Relaxed structures from a DFT study of N on Si's site at the 90° Shockley partial in Si (Fd-3m)

They can include metastable forms and reference structures, such as a clean host or a free molecule. Learned potentials proposed many of the starting structures, and made any amorphous part.

The defect in the dipole's cell (NSi575, charge +1), relaxed in r2SCAN:
576
Lattice="18.8602 -18.9094 0.0129 21.0645 18.9094 -0.0214 0 0 15.3992" pbc="T T T"
Si 19.634 -16.151 0.031
Si 21.828 -15.352 0.027
Si 15.061 -13.001 0.023
Si 21.735 -12.991 0.016
Si 17.284 -12.207 0.021
Si 23.923 -12.16 0.01
Si 10.548 -9.873 0.02
Si 17.257 -9.838 0.014
Si 23.9 -9.815 0.003
Si 19.483 -9.053 0.009
Si 19.519 -6.689 0.007
Si 8.26 -5.891 0.014
Si 15.068 -5.897 0.004
Si 21.747 -5.9 -0.001
Si 34.752 -3.574 0.048
Si 8.183 -3.517 0.004
Si 15.17 -3.529 0.002
Si 21.861 -3.538 -0.002
Si 3.675 -2.764 0.03
Si 17.445 -2.754 -0.001
Si 17.751 -0.402 0.008
Si 20.272 2.749 -0.001
Si 34.011 2.707 0.035
Si 7.341 2.788 0.005
Si 13.748 2.897 0.013
Si 22.523 3.537 -0.003
Si 36.221 3.543 0.017
Si 15.957 3.612 0.001
Si 29.371 5.803 0.02
Si 22.626 5.898 0
Si 16.015 5.952 0.005
Si 31.609 6.635 0.008
Si 18.227 6.716 -0.001
Si 24.872 6.666 0.003
Si 24.898 9.035 0.004
Si 18.244 9.067 0.007
Si 20.455 9.85 0.001
Si 27.135 9.811 0.017
Si 13.838 9.856 0.018
Si 13.799 12.197 0.049
Si 20.415 12.209 0.006
Si 27.106 12.191 0.007
Si 15.993 12.989 0.018
Si 22.629 12.989 0.003
Si 22.525 15.35 0.007
Si 18.072 16.149 0.022
Si 30.514 -2.528 0.064
N 30.583 -0.734 0.093
Si 3.338 -0.404 0.093
Si 36.581 -0.41 0.056
Si 34.307 0.348 0.103
Si 1.071 0.393 0.051
Si 7.628 0.424 0.079
Si 29.353 3.403 0.055
Si 13.354 0.614 0.26
Si 11.139 0.615 1.255
Si 11.72 -3.429 1.808
Si 27.909 -0.48 1.809
Si 30.406 0.04 1.817
Si 23.354 0.381 1.844
Si 10.581 2.868 1.758
Si 18.416 -12.988 1.944
Si 25.023 -12.957 1.922
Si 13.902 -12.248 1.947
Si 20.627 -12.2 1.938
Si 13.895 -9.858 1.934
Si 20.595 -9.84 1.931
Si 27.187 -9.809 1.898
Si 9.432 -9.051 1.947
Si 16.133 -9.059 1.941
Si 29.406 -9.073 1.913
Si 22.805 -9.042 1.928
Si 16.168 -6.682 1.94
Si 22.838 -6.69 1.923
Si 29.391 -6.75 1.91
Si 9.435 -6.645 1.934
Si 18.415 -5.903 1.933
Si 25.054 -5.908 1.911
Si 11.686 -5.829 1.872
Si 25.157 -3.559 1.91
Si 18.525 -3.537 1.935
Si 27.373 -2.785 1.917
Si 14.058 -2.701 1.906
Si 20.777 -2.749 1.919
Si 21.074 -0.397 1.903
Si 37.687 0.405 1.947
Si 30.501 2.481 1.924
Si 23.642 2.733 1.907
Si 4.074 2.758 1.941
Si 16.972 2.761 1.931
Si 32.762 3.409 1.935
Si 19.2 3.547 1.925
Si 25.939 3.47 1.902
Si 6.229 3.607 1.908
Si 12.715 3.734 1.917
Si 26.001 5.849 1.914
Si 32.733 5.81 1.932
Si 19.301 5.906 1.925
Si 12.734 6.042 1.925
Si 21.527 6.693 1.923
Si 8.344 6.774 1.858
Si 14.946 6.756 1.928
Si 28.274 9.006 1.94
Si 14.943 9.089 1.936
Si 21.557 9.057 1.928
Si 23.785 9.837 1.927
Si 17.147 9.861 1.93
Si 17.102 12.209 1.936
Si 23.755 12.205 1.93
Si 19.302 12.995 1.932
Si 25.981 12.997 1.932
Si 19.19 15.348 1.935
Si 21.387 16.142 1.93
Si 21.062 18.501 1.942
Si 16.314 -16.142 1.96
Si 18.521 -15.348 1.957
Si 31.547 -5.878 1.956
Si 4.829 -3.543 1.957
Si 31.485 -3.513 1.996
Si 7.055 -2.712 1.962
Si 33.67 -2.746 1.968
Si 33.057 -0.454 1.978
Si 14.535 -0.372 2.007
Si 4.471 0.408 2.012
Si 16.754 0.404 1.955
Si 28.264 6.6 1.957
Si 6.786 -0.345 2.113
Si 11.234 -0.343 3.464
Si 26.676 0.322 3.669
Si 9.471 3.684 3.694
Si 26.09 -9.065 3.831
Si 26.096 -6.737 3.839
Si 12.791 -6.636 3.827
Si 28.311 -6.026 3.84
Si 21.752 -5.898 3.845
Si 28.339 -3.722 3.836
Si 21.866 -3.54 3.838
Si 24.097 -2.755 3.824
Si 10.658 -2.651 3.755
Si 24.41 -0.409 3.764
Si 36.597 -0.4 3.848
Si 34.318 0.371 3.801
Si 27.039 2.654 3.837
Si 13.688 2.786 3.823
Si 20.284 2.751 3.846
Si 22.538 3.533 3.831
Si 15.904 3.561 3.85
Si 22.638 5.899 3.841
Si 9.45 6.011 3.76
Si 18.209 6.694 3.847
Si 24.887 6.669 3.835
Si 11.643 6.784 3.844
Si 18.233 9.048 3.849
Si 24.916 9.048 3.845
Si 11.634 9.107 3.846
Si 13.839 9.877 3.848
Si 19.641 -16.147 3.882
Si 21.832 -15.347 3.878
Si 15.069 -12.999 3.869
Si 21.73 -12.992 3.865
Si 17.291 -12.207 3.869
Si 23.925 -12.195 3.856
Si 10.547 -9.882 3.868
Si 17.264 -9.841 3.861
Si 23.89 -9.849 3.851
Si 19.489 -9.055 3.856
Si 12.774 -9.037 3.851
Si 19.527 -6.692 3.852
Si 15.053 -5.87 3.863
Si 8.322 -5.811 3.868
Si 34.769 -3.569 3.874
Si 15.129 -3.492 3.868
Si 8.308 -3.395 3.859
Si 3.652 -2.773 3.874
Si 17.424 -2.739 3.86
Si 3.323 -0.411 3.883
Si 17.736 -0.388 3.915
Si 1.088 0.4 3.868
Si 13.433 0.427 3.899
Si 20.012 0.396 3.857
Si 33.997 2.726 3.859
Si 7.296 2.891 3.859
Si 29.397 3.278 3.895
Si 36.218 3.546 3.858
Si 29.39 5.725 3.874
Si 15.991 5.917 3.851
Si 31.611 6.621 3.858
Si 20.445 9.838 3.852
Si 27.156 9.843 3.853
Si 13.802 12.218 3.855
Si 20.407 12.198 3.855
Si 27.148 12.239 3.851
Si 16.001 12.994 3.857
Si 22.619 12.98 3.853
Si 22.509 15.34 3.853
Si 18.086 16.156 3.854
Si 30.466 -2.839 4.014
Si 7.697 0.599 4.129
Si 30.017 -0.562 4.395
Si 9.904 0.604 5.127
Si 27.81 -0.593 5.478
Si 10.447 2.85 5.627
Si 11.708 -3.437 5.741
Si 27.329 -2.864 5.739
Si 23.37 0.391 5.713
Si 25.913 3.498 5.742
Si 12.66 3.588 5.749
Si 8.357 6.749 5.711
Si 16.299 -16.147 5.81
Si 18.51 -15.355 5.808
Si 18.411 -12.993 5.798
Si 25.02 -12.946 5.796
Si 13.938 -12.207 5.793
Si 20.622 -12.207 5.792
Si 13.913 -9.831 5.776
Si 20.588 -9.847 5.785
Si 27.193 -9.826 5.753
Si 9.43 -9.058 5.791
Si 22.797 -9.055 5.774
Si 29.4 -9.057 5.784
Si 16.148 -9.047 5.784
Si 9.432 -6.655 5.789
Si 16.182 -6.678 5.777
Si 22.824 -6.705 5.773
Si 29.398 -6.734 5.788
Si 31.602 -5.98 5.83
Si 18.426 -5.902 5.775
Si 25.035 -5.929 5.761
Si 11.679 -5.836 5.765
Si 4.813 -3.561 5.79
Si 25.117 -3.59 5.756
Si 18.541 -3.54 5.771
Si 33.708 -2.775 5.809
Si 7.024 -2.714 5.777
Si 14.018 -2.695 5.815
Si 20.793 -2.747 5.762
Si 21.111 -0.398 5.76
Si 33.451 -0.411 5.801
Si 4.308 0.402 5.838
Si 16.597 0.412 5.837
Si 37.712 0.404 5.766
Si 23.633 2.744 5.757
Si 4.075 2.769 5.792
Si 16.959 2.759 5.778
Si 19.196 3.541 5.766
Si 32.859 3.506 5.806
Si 6.236 3.626 5.804
Si 12.702 5.936 5.754
Si 19.299 5.903 5.771
Si 25.992 5.868 5.761
Si 32.782 5.877 5.786
Si 28.256 6.609 5.773
Si 14.91 6.721 5.768
Si 21.529 6.684 5.766
Si 21.557 9.048 5.774
Si 28.27 9.009 5.772
Si 14.923 9.069 5.773
Si 17.137 9.833 5.77
Si 23.785 9.825 5.771
Si 17.102 12.179 5.769
Si 23.749 12.193 5.774
Si 19.298 12.99 5.778
Si 25.974 12.981 5.776
Si 19.195 15.348 5.779
Si 21.394 16.144 5.78
Si 21.105 18.51 5.779
Si 31.578 -3.661 5.877
Si 6.52 -0.379 5.891
Si 14.272 -0.332 5.943
Si 30.648 2.639 5.878
Si 31.247 0.338 6.162
Si 9.809 -0.377 7.315
Si 26.811 0.324 7.484
Si 10.405 -2.686 7.599
Si 24.484 -0.408 7.609
Si 9.465 3.673 7.587
Si 9.44 5.996 7.638
Si 19.636 -16.151 7.736
Si 21.828 -15.352 7.729
Si 15.068 -12.994 7.725
Si 21.734 -12.991 7.718
Si 17.29 -12.202 7.724
Si 23.921 -12.163 7.711
Si 10.549 -9.87 7.721
Si 17.26 -9.834 7.715
Si 23.897 -9.819 7.703
Si 12.783 -9.054 7.702
Si 19.486 -9.05 7.709
Si 26.105 -9.036 7.677
Si 12.814 -6.669 7.677
Si 19.521 -6.687 7.706
Si 26.127 -6.696 7.687
Si 8.258 -5.893 7.714
Si 15.069 -5.895 7.704
Si 21.749 -5.898 7.696
Si 28.339 -5.925 7.705
Si 28.385 -3.581 7.706
Si 34.8 -3.627 7.705
Si 8.18 -3.518 7.704
Si 15.171 -3.527 7.7
Si 21.864 -3.536 7.693
Si 3.674 -2.766 7.73
Si 17.446 -2.751 7.694
Si 24.1 -2.748 7.676
Si 17.759 -0.4 7.698
Si 36.722 -0.406 7.716
Si 20.006 0.398 7.667
Si 34.517 0.376 7.701
Si 27.039 2.683 7.65
Si 34.013 2.709 7.739
Si 7.339 2.786 7.705
Si 20.276 2.751 7.692
Si 13.748 2.898 7.711
Si 29.344 3.422 7.726
Si 22.53 3.535 7.683
Si 15.955 3.62 7.698
Si 36.223 3.55 7.725
Si 29.368 5.813 7.712
Si 22.629 5.896 7.693
Si 16.01 5.962 7.699
Si 31.609 6.64 7.706
Si 11.645 6.742 7.676
Si 18.226 6.718 7.696
Si 24.877 6.661 7.69
Si 24.899 9.031 7.699
Si 11.641 9.064 7.681
Si 18.241 9.067 7.701
Si 13.848 9.831 7.714
Si 20.454 9.848 7.699
Si 27.14 9.796 7.706
Si 13.822 12.161 7.743
Si 20.413 12.206 7.704
Si 27.107 12.181 7.702
Si 16.017 12.948 7.698
Si 22.628 12.987 7.702
Si 22.524 15.349 7.707
Si 18.1 16.138 7.711
Si 30.595 -2.847 7.834
Si 3.34 -0.405 7.801
Si 1.076 0.394 7.767
Si 7.622 0.422 7.781
Si 13.355 0.615 7.958
Si 31.145 -0.613 8.353
Si 11.139 0.614 8.954
Si 33.315 -0.604 9.441
Si 11.72 -3.428 9.507
Si 27.61 -0.425 9.546
Si 23.333 0.388 9.533
Si 10.581 2.866 9.458
Si 18.415 -12.991 9.647
Si 25.021 -12.963 9.622
Si 13.891 -12.257 9.647
Si 20.624 -12.201 9.64
Si 13.89 -9.865 9.635
Si 20.593 -9.842 9.632
Si 27.183 -9.821 9.599
Si 9.431 -9.051 9.648
Si 16.129 -9.063 9.641
Si 29.402 -9.095 9.615
Si 22.802 -9.043 9.628
Si 29.394 -6.776 9.616
Si 16.166 -6.685 9.64
Si 22.833 -6.69 9.622
Si 9.434 -6.645 9.635
Si 18.412 -5.905 9.631
Si 25.048 -5.908 9.61
Si 11.686 -5.828 9.572
Si 25.142 -3.555 9.609
Si 18.521 -3.539 9.631
Si 33.739 -2.894 9.647
Si 27.358 -2.783 9.631
Si 14.059 -2.699 9.605
Si 20.773 -2.749 9.613
Si 21.06 -0.396 9.595
Si 16.762 0.407 9.649
Si 23.632 2.737 9.604
Si 4.072 2.755 9.644
Si 16.974 2.766 9.626
Si 32.728 3.384 9.647
Si 19.204 3.549 9.622
Si 25.925 3.481 9.597
Si 6.227 3.602 9.609
Si 12.716 3.732 9.616
Si 32.717 5.797 9.631
Si 19.301 5.908 9.624
Si 25.995 5.857 9.613
Si 12.735 6.04 9.625
Si 21.529 6.691 9.62
Si 8.341 6.765 9.558
Si 14.948 6.754 9.632
Si 28.272 9.005 9.64
Si 14.945 9.085 9.647
Si 21.556 9.054 9.627
Si 23.785 9.833 9.624
Si 17.15 9.853 9.631
Si 17.108 12.196 9.639
Si 23.752 12.201 9.63
Si 19.304 12.99 9.634
Si 25.979 12.992 9.629
Si 19.199 15.343 9.637
Si 21.39 16.14 9.634
Si 16.312 -16.147 9.666
Si 18.518 -15.35 9.661
Si 31.589 -6.014 9.704
Si 4.826 -3.548 9.658
Si 7.051 -2.714 9.663
Si 14.54 -0.37 9.703
Si 4.464 0.405 9.723
Si 37.684 0.4 9.677
Si 30.382 2.647 9.722
Si 28.26 6.6 9.66
Si 21.061 18.499 9.663
Si 31.566 -3.697 9.756
Si 6.78 -0.348 9.817
Si 29.802 0.348 9.976
Si 11.239 -0.343 11.163
Si 26.509 0.367 11.438
Si 9.471 3.681 11.394
Si 26.085 -9.073 11.53
Si 26.085 -6.746 11.536
Si 12.791 -6.637 11.527
Si 28.299 -6.044 11.534
Si 21.741 -5.905 11.544
Si 28.319 -3.74 11.539
Si 21.846 -3.548 11.537
Si 24.069 -2.758 11.524
Si 10.659 -2.651 11.455
Si 24.295 -0.405 11.5
Si 36.513 -0.416 11.547
Si 34.184 0.327 11.488
Si 13.691 2.785 11.523
Si 20.283 2.751 11.546
Si 22.536 3.533 11.535
Si 15.907 3.56 11.55
Si 22.636 5.899 11.542
Si 9.449 6.007 11.461
Si 24.885 6.67 11.54
Si 11.643 6.776 11.545
Si 24.914 9.048 11.546
Si 11.635 9.096 11.55
Si 19.638 -16.152 11.585
Si 21.829 -15.35 11.579
Si 15.052 -13.019 11.569
Si 21.727 -12.997 11.566
Si 17.277 -12.22 11.569
Si 23.922 -12.199 11.556
Si 10.544 -9.884 11.569
Si 17.256 -9.852 11.561
Si 23.885 -9.854 11.55
Si 19.481 -9.063 11.556
Si 12.771 -9.039 11.552
Si 19.517 -6.7 11.551
Si 15.052 -5.872 11.562
Si 8.322 -5.811 11.568
Si 34.799 -3.606 11.6
Si 15.13 -3.492 11.567
Si 8.309 -3.395 11.559
Si 3.648 -2.776 11.578
Si 17.424 -2.739 11.558
Si 3.311 -0.415 11.596
Si 17.736 -0.388 11.613
Si 1.068 0.394 11.593
Si 13.439 0.426 11.597
Si 20.012 0.396 11.561
Si 26.988 2.687 11.561
Si 33.963 2.695 11.557
Si 7.297 2.889 11.559
Si 36.192 3.523 11.557
Si 29.36 5.778 11.623
Si 15.994 5.915 11.555
Si 31.6 6.618 11.564
Si 18.21 6.696 11.55
Si 18.232 9.051 11.558
Si 13.846 9.846 11.581
Si 20.445 9.838 11.554
Si 27.154 9.845 11.555
Si 13.818 12.176 11.62
Si 20.405 12.197 11.561
Si 27.147 12.239 11.55
Si 16.009 12.964 11.573
Si 22.617 12.979 11.556
Si 22.505 15.339 11.56
Si 18.092 16.152 11.561
Si 30.453 -2.874 11.67
Si 29.331 3.363 11.699
Si 7.701 0.598 11.829
Si 29.881 -0.632 12.145
Si 9.908 0.604 12.825
Si 27.683 -0.619 13.181
Si 10.448 2.85 13.327
Si 11.71 -3.437 13.44
Si 27.278 -2.897 13.432
Si 12.662 3.586 13.45
Si 8.357 6.75 13.41
Si 16.285 -16.159 13.506
Si 18.499 -15.365 13.504
Si 18.403 -13.003 13.496
Si 25.021 -12.946 13.495
Si 13.915 -12.235 13.492
Si 20.614 -12.214 13.491
Si 13.901 -9.851 13.475
Si 20.581 -9.855 13.484
Si 27.193 -9.825 13.451
Si 9.429 -9.055 13.493
Si 16.138 -9.059 13.483
Si 22.79 -9.063 13.474
Si 29.4 -9.059 13.482
Si 9.433 -6.653 13.489
Si 16.175 -6.687 13.477
Si 22.811 -6.715 13.472
Si 29.391 -6.737 13.484
Si 18.42 -5.908 13.475
Si 25.02 -5.944 13.458
Si 11.68 -5.835 13.465
Si 4.814 -3.561 13.49
Si 25.076 -3.609 13.455
Si 18.534 -3.545 13.473
Si 20.786 -2.751 13.468
Si 33.696 -2.787 13.507
Si 7.025 -2.714 13.477
Si 14.019 -2.695 13.515
Si 33.326 -0.45 13.54
Si 21.085 -0.4 13.482
Si 4.314 0.402 13.536
Si 16.599 0.41 13.538
Si 23.331 0.395 13.465
Si 37.608 0.382 13.49
Si 23.616 2.747 13.472
Si 4.077 2.768 13.491
Si 16.96 2.756 13.479
Si 32.814 3.445 13.512
Si 19.197 3.54 13.469
Si 25.893 3.507 13.478
Si 6.237 3.626 13.503
Si 32.753 5.835 13.485
Si 12.704 5.933 13.457
Si 19.299 5.902 13.474
Si 25.982 5.876 13.477
Si 28.238 6.643 13.509
Si 14.914 6.709 13.479
Si 21.529 6.684 13.469
Si 21.557 9.048 13.475
Si 28.262 9.032 13.487
Si 14.928 9.053 13.498
Si 17.136 9.838 13.485
Si 23.784 9.825 13.473
Si 17.098 12.188 13.498
Si 23.75 12.193 13.475
Si 19.293 12.995 13.485
Si 25.974 12.982 13.476
Si 19.186 15.355 13.494
Si 21.384 16.145 13.489
Si 21.041 18.504 13.493
Si 31.573 -5.928 13.551
Si 31.532 -3.583 13.6
Si 6.524 -0.379 13.591
Si 14.274 -0.333 13.643
Si 30.602 2.523 13.639
Si 31.067 0.125 13.997
Si 9.813 -0.376 15.013
Si 26.852 0.289 15.246
Si 10.408 -2.685 15.298
Si 24.504 -0.414 15.329
Si 9.467 3.676 15.286
Si 9.441 6 15.338
Si 12.782 -9.057 15.401
Si 26.109 -9.027 15.374
Si 12.813 -6.67 15.376
Si 26.131 -6.684 15.383
Si 28.345 -5.906 15.392
Si 28.39 -3.558 15.381
Si 24.097 -2.752 15.387
Si 19.994 0.397 15.386
Si 27.049 2.66 15.362
Si 11.646 6.747 15.376
Si 11.639 9.071 15.382
